Relaxed surfaces of ZrCo3B2 (P6/mmm)

Miller indices refer to the conventional cell with roughly a = 4.8 Å, c = 3.0 Å. A slab's termination, or an adsorbate's site, needn't be the most stable one. Unless it was free, the lattice is the bulk crystal's, which may come from another functional.

A (10-11) slab (16 B, 24 Co and 8 Zr atoms), relaxed in RPBE:
48
Lattice="4.8973 0 0 0 10.4431 0 0 0 24.8957" pbc="T T F"
Co 2.449 1.169 7.811
B 2.449 3.123 8.015
B 0 7.867 8.317
Zr 0 1.632 8.697
Zr 2.449 6.899 8.678
Co 1.232 9.502 8.739
Co 3.665 9.502 8.739
Co 1.176 4.465 8.853
Co 3.722 4.465 8.853
B 0 6.222 9.029
B 2.449 0.547 9.623
Co 2.449 2.652 9.97
Co 0 8.006 10.24
B 0 10.006 10.346
B 2.449 4.719 10.379
Co 1.206 6.143 11.11
Co 3.692 6.143 11.11
Co 1.221 0.968 11.238
Co 3.676 0.968 11.238
Zr 0 3.509 11.195
Zr 2.449 8.766 11.197
B 2.449 2.446 12.013
B 0 7.529 12.211
Co 0 9.628 12.43
Co 2.449 4.477 12.466
B 2.449 6.575 12.685
B 0 1.216 12.883
Zr 2.449 0.153 13.7
Co 1.227 2.693 13.658
Co 3.67 2.693 13.658
Zr 0 5.339 13.699
Co 1.243 7.961 13.785
Co 3.654 7.961 13.785
B 2.449 4.099 14.55
B 0 9.385 14.516
Co 2.449 6.099 14.655
Co 0 1.01 14.926
B 0 3.114 15.273
B 2.449 7.882 15.867
Co 1.273 9.64 16.043
Co 3.624 9.64 16.043
Zr 2.449 2.029 16.199
Co 1.217 4.603 16.156
Co 3.681 4.603 16.156
Zr 0 7.205 16.218
B 2.449 6.238 16.578
B 0 0.538 16.88
Co 0 2.493 17.084

A (10-11) slab with H added as an adsorbate (32 B, 48 Co, 1 H and 16 Zr atoms), relaxed in RPBE with the first 50 atoms held:
97
Lattice="9.7946 0 0 0 10.4431 0 0 0 24.8957" pbc="T T F"
Co 2.449 1.169 6.561
Co 7.346 1.169 6.561
B 2.449 3.123 6.765
B 7.346 3.123 6.765
B 0 7.867 7.067
B 4.897 7.867 7.067
Zr 0 1.632 7.447
Zr 4.897 1.632 7.447
Zr 2.449 6.899 7.428
Zr 7.346 6.899 7.428
Co 1.232 9.502 7.489
Co 3.665 9.502 7.489
Co 6.129 9.502 7.489
Co 8.563 9.502 7.489
Co 1.176 4.465 7.603
Co 3.722 4.465 7.603
Co 6.073 4.465 7.603
Co 8.619 4.465 7.603
B 0 6.222 7.779
B 4.897 6.222 7.779
B 2.449 0.547 8.373
B 7.346 0.547 8.373
Co 2.449 2.652 8.72
Co 7.346 2.652 8.72
Co 0 8.006 8.99
Co 4.897 8.006 8.99
B 2.449 4.719 9.129
B 7.346 4.719 9.129
B 0 10.006 9.096
B 4.897 10.006 9.096
Zr 0 3.509 9.945
Zr 4.897 3.509 9.945
Co 1.206 6.143 9.86
Co 3.692 6.143 9.86
Co 6.103 6.143 9.86
Co 8.589 6.143 9.86
Zr 2.449 8.766 9.947
Zr 7.346 8.766 9.947
Co 1.221 0.968 9.988
Co 3.676 0.968 9.988
Co 6.119 0.968 9.988
Co 8.573 0.968 9.988
B 2.449 2.446 10.763
B 7.346 2.446 10.763
B 0 7.529 10.961
B 4.897 7.529 10.961
Co 2.449 4.477 11.216
Co 7.346 4.477 11.216
Co 0 9.628 11.18
Co 4.897 9.628 11.18
B 2.451 6.574 11.438
B 7.344 6.574 11.438
B 0 1.202 11.634
B 4.897 1.222 11.634
Zr 2.446 0.153 12.45
Zr 7.349 0.153 12.45
Co 1.227 2.689 12.389
Co 3.666 2.699 12.414
Co 6.129 2.699 12.414
Co 8.568 2.689 12.389
Zr 0 5.345 12.444
Zr 4.897 5.342 12.45
Co 1.241 7.968 12.536
Co 3.653 7.958 12.542
Co 6.142 7.958 12.542
Co 8.553 7.968 12.536
B 2.42 4.093 13.312
B 7.375 4.093 13.312
B 0 9.404 13.263
B 4.897 9.387 13.264
Co 2.427 6.093 13.41
Co 7.368 6.093 13.41
Co 0 1.034 13.69
Co 4.897 1.014 13.674
B 0 3.13 13.972
B 4.897 3.119 14.025
B 2.451 7.894 14.614
B 7.343 7.894 14.614
Co 3.624 9.649 14.789
Co 6.171 9.649 14.789
Co 1.271 9.656 14.797
Co 8.524 9.656 14.797
Co 3.68 4.607 14.896
Co 6.114 4.607 14.896
Zr 2.466 2.022 14.954
Zr 7.329 2.022 14.954
Co 1.213 4.617 14.958
Co 8.581 4.617 14.958
Zr 0 7.235 14.955
Zr 4.897 7.211 14.968
B 2.463 6.254 15.328
B 7.331 6.254 15.328
B 4.897 0.543 15.633
B 0 0.577 15.631
Co 4.897 2.496 15.837
Co 0 2.559 15.803
H 0 4.323 16.191

A (10-11) slab with H added as an adsorbate (32 B, 48 Co, 1 H and 16 Zr atoms), relaxed in RPBE with the first 50 atoms held:
97
Lattice="9.7946 0 0 0 10.4431 0 0 0 24.8957" pbc="T T F"
Co 2.449 1.169 6.561
Co 7.346 1.169 6.561
B 2.449 3.123 6.765
B 7.346 3.123 6.765
B 0 7.867 7.067
B 4.897 7.867 7.067
Zr 0 1.632 7.447
Zr 4.897 1.632 7.447
Zr 2.449 6.899 7.428
Zr 7.346 6.899 7.428
Co 1.232 9.502 7.489
Co 3.665 9.502 7.489
Co 6.129 9.502 7.489
Co 8.563 9.502 7.489
Co 1.176 4.465 7.603
Co 3.722 4.465 7.603
Co 6.073 4.465 7.603
Co 8.619 4.465 7.603
B 0 6.222 7.779
B 4.897 6.222 7.779
B 2.449 0.547 8.373
B 7.346 0.547 8.373
Co 2.449 2.652 8.72
Co 7.346 2.652 8.72
Co 0 8.006 8.99
Co 4.897 8.006 8.99
B 2.449 4.719 9.129
B 7.346 4.719 9.129
B 0 10.006 9.096
B 4.897 10.006 9.096
Zr 0 3.509 9.945
Zr 4.897 3.509 9.945
Co 1.206 6.143 9.86
Co 3.692 6.143 9.86
Co 6.103 6.143 9.86
Co 8.589 6.143 9.86
Zr 2.449 8.766 9.947
Zr 7.346 8.766 9.947
Co 1.221 0.968 9.988
Co 3.676 0.968 9.988
Co 6.119 0.968 9.988
Co 8.573 0.968 9.988
B 2.449 2.446 10.763
B 7.346 2.446 10.763
B 0 7.529 10.961
B 4.897 7.529 10.961
Co 2.449 4.477 11.216
Co 7.346 4.477 11.216
Co 0 9.628 11.18
Co 4.897 9.628 11.18
B 2.455 6.573 11.439
B 7.345 6.575 11.434
B 4.888 1.219 11.632
B 9.788 1.21 11.634
Zr 7.35 0.152 12.444
Co 1.227 2.684 12.391
Co 3.668 2.703 12.424
Co 6.126 2.687 12.397
Co 8.569 2.701 12.412
Zr 9.789 5.339 12.442
Zr 2.444 0.152 12.459
Zr 4.887 5.339 12.453
Co 1.241 7.967 12.529
Co 3.652 7.954 12.546
Co 6.139 7.958 12.534
Co 8.553 7.96 12.534
B 2.413 4.099 13.311
B 7.334 4.094 13.299
B 0.005 9.391 13.264
B 4.897 9.385 13.264
Co 2.405 6.093 13.415
Co 7.346 6.096 13.403
Co -0.001 1.021 13.685
Co 4.91 1.01 13.672
B 0.033 3.125 14.007
B 4.925 3.115 14.024
B 2.456 7.894 14.606
B 7.348 7.876 14.627
Co 6.165 9.635 14.791
Co 8.508 9.623 14.772
Co 1.259 9.65 14.811
Co 3.619 9.654 14.788
Co 3.722 4.62 14.88
Co 6.143 4.598 14.917
Co 8.599 4.596 14.869
Zr 2.522 2.046 14.964
Zr 7.361 2.006 14.956
Co 1.268 4.579 14.998
Zr 0.004 7.208 14.959
Zr 4.906 7.209 14.969
B 2.482 6.249 15.329
B 7.36 6.235 15.325
B 4.907 0.542 15.631
B 9.697 0.535 15.627
Co 0.074 2.482 15.816
Co 4.934 2.499 15.841
H 1.272 3.563 16.332

A (10-11) slab with H added as an adsorbate (32 B, 48 Co, 1 H and 16 Zr atoms), relaxed in RPBE with the first 50 atoms held:
97
Lattice="9.7946 0 0 0 10.4431 0 0 0 24.8957" pbc="T T F"
Co 2.449 1.169 6.561
Co 7.346 1.169 6.561
B 2.449 3.123 6.765
B 7.346 3.123 6.765
B 0 7.867 7.067
B 4.897 7.867 7.067
Zr 0 1.632 7.447
Zr 4.897 1.632 7.447
Zr 2.449 6.899 7.428
Zr 7.346 6.899 7.428
Co 1.232 9.502 7.489
Co 3.665 9.502 7.489
Co 6.129 9.502 7.489
Co 8.563 9.502 7.489
Co 1.176 4.465 7.603
Co 3.722 4.465 7.603
Co 6.073 4.465 7.603
Co 8.619 4.465 7.603
B 0 6.222 7.779
B 4.897 6.222 7.779
B 2.449 0.547 8.373
B 7.346 0.547 8.373
Co 2.449 2.652 8.72
Co 7.346 2.652 8.72
Co 0 8.006 8.99
Co 4.897 8.006 8.99
B 2.449 4.719 9.129
B 7.346 4.719 9.129
B 0 10.006 9.096
B 4.897 10.006 9.096
Zr 0 3.509 9.945
Zr 4.897 3.509 9.945
Co 1.206 6.143 9.86
Co 3.692 6.143 9.86
Co 6.103 6.143 9.86
Co 8.589 6.143 9.86
Zr 2.449 8.766 9.947
Zr 7.346 8.766 9.947
Co 1.221 0.968 9.988
Co 3.676 0.968 9.988
Co 6.119 0.968 9.988
Co 8.573 0.968 9.988
B 2.449 2.446 10.763
B 7.346 2.446 10.763
B 0 7.529 10.961
B 4.897 7.529 10.961
Co 2.449 4.477 11.216
Co 7.346 4.477 11.216
Co 0 9.628 11.18
Co 4.897 9.628 11.18
B 7.346 6.575 11.433
B 2.446 6.537 11.509
B 0.006 1.215 11.635
B 4.894 1.217 11.636
Zr 7.346 0.162 12.439
Co 1.224 2.708 12.421
Co 3.673 2.708 12.42
Co 6.129 2.697 12.397
Co 8.565 2.692 12.39
Zr 4.874 5.348 12.45
Zr 2.449 0.148 12.459
Zr 0.024 5.348 12.451
Co 1.233 7.962 12.525
Co 3.662 7.962 12.524
Co 6.137 7.963 12.536
Co 8.554 7.964 12.536
B 2.448 4.14 13.278
B 7.356 4.097 13.3
B 4.914 9.4 13.264
B 9.777 9.401 13.264
Co 7.348 6.096 13.394
Co 4.916 1.015 13.675
Co 9.777 1.015 13.675
Co 2.448 6.221 13.652
B 4.948 3.075 14.027
B 9.739 3.077 14.024
B 2.448 8.143 14.257
B 7.345 7.867 14.628
Co 1.194 4.524 14.845
Co 3.699 4.522 14.842
Co 6.175 9.634 14.788
Co 8.514 9.634 14.788
Co 1.256 9.707 14.809
Co 3.639 9.709 14.808
Zr 2.446 2.046 14.939
Co 6.111 4.611 14.893
Co 8.58 4.613 14.904
Zr 0.029 7.233 14.948
Zr 4.867 7.231 14.948
Zr 7.344 2.025 14.954
B 7.342 6.235 15.322
B 4.985 0.552 15.649
B 9.706 0.554 15.648
B 2.449 5.886 15.646
Co 9.765 2.49 15.848
Co 4.92 2.485 15.85
H 2.452 6.483 16.714

A (10-11) slab (32 B, 48 Co and 16 Zr atoms), relaxed in RPBE with the first 50 atoms held:
96
Lattice="9.7946 0 0 0 10.4431 0 0 0 24.8957" pbc="T T F"
Co 2.449 1.169 6.561
Co 7.346 1.169 6.561
B 2.449 3.123 6.765
B 7.346 3.123 6.765
B 0 7.867 7.067
B 4.897 7.867 7.067
Zr 0 1.632 7.447
Zr 4.897 1.632 7.447
Zr 2.449 6.899 7.428
Zr 7.346 6.899 7.428
Co 1.232 9.502 7.489
Co 3.665 9.502 7.489
Co 6.129 9.502 7.489
Co 8.563 9.502 7.489
Co 1.176 4.465 7.603
Co 3.722 4.465 7.603
Co 6.073 4.465 7.603
Co 8.619 4.465 7.603
B 0 6.222 7.779
B 4.897 6.222 7.779
B 2.449 0.547 8.373
B 7.346 0.547 8.373
Co 2.449 2.652 8.72
Co 7.346 2.652 8.72
Co 0 8.006 8.99
Co 4.897 8.006 8.99
B 2.449 4.719 9.129
B 7.346 4.719 9.129
B 0 10.006 9.096
B 4.897 10.006 9.096
Zr 0 3.509 9.945
Zr 4.897 3.509 9.945
Co 1.206 6.143 9.86
Co 3.692 6.143 9.86
Co 6.103 6.143 9.86
Co 8.589 6.143 9.86
Zr 2.449 8.766 9.947
Zr 7.346 8.766 9.947
Co 1.221 0.968 9.988
Co 3.676 0.968 9.988
Co 6.119 0.968 9.988
Co 8.573 0.968 9.988
B 2.449 2.446 10.763
B 7.346 2.446 10.763
B 0 7.529 10.961
B 4.897 7.529 10.961
Co 2.449 4.477 11.216
Co 7.346 4.477 11.216
Co 0 9.628 11.18
Co 4.897 9.628 11.18
B 2.45 6.575 11.436
B 7.345 6.575 11.436
B 0 1.217 11.632
B 4.897 1.217 11.632
Co 1.228 2.694 12.408
Co 3.67 2.694 12.408
Co 6.125 2.694 12.408
Co 8.567 2.694 12.408
Zr 0 5.338 12.449
Zr 4.897 5.338 12.449
Zr 2.448 0.152 12.451
Zr 7.346 0.152 12.451
Co 1.243 7.961 12.533
Co 3.654 7.961 12.534
Co 6.14 7.961 12.534
Co 8.552 7.961 12.533
B 2.45 4.101 13.3
B 7.345 4.101 13.3
B 0 9.385 13.266
B 4.897 9.383 13.267
Co 2.447 6.101 13.407
Co 7.347 6.101 13.407
Co 0 1.01 13.675
Co 4.897 1.009 13.674
B 0 3.115 14.022
B 4.897 3.115 14.022
B 2.449 7.883 14.628
B 7.346 7.883 14.628
Co 1.273 9.639 14.793
Co 3.624 9.64 14.793
Co 6.17 9.64 14.793
Co 8.522 9.639 14.793
Zr 2.449 2.029 14.949
Zr 7.346 2.029 14.949
Co 1.217 4.6 14.905
Co 3.68 4.602 14.904
Co 6.114 4.602 14.904
Co 8.577 4.6 14.905
Zr 0 7.205 14.965
Zr 4.897 7.205 14.967
B 2.45 6.232 15.33
B 7.345 6.232 15.33
B 0 0.539 15.629
B 4.897 0.54 15.629
Co 0 2.493 15.832
Co 4.897 2.493 15.833
